Relaxed crystal structures

TiCo2Be (Fm-3m), relaxed in PBEsol:
{"group": "Fm-3m", "cell": {"a": 5.52}, "sites": [["Co", "8c", 0.25, 0.25, 0.25], ["Ti", "4a", 0, 0, 0], ["Be", "4b", 0.5, 0.5, 0.5]]}

LiVCo2 (Fm-3m), relaxed in PBEsol:
{"group": "Fm-3m", "cell": {"a": 5.517}, "sites": [["Co", "8c", 0.25, 0.25, 0.25], ["V", "4a", 0, 0, 0], ["Li", "4b", 0.5, 0.5, 0.5]]}
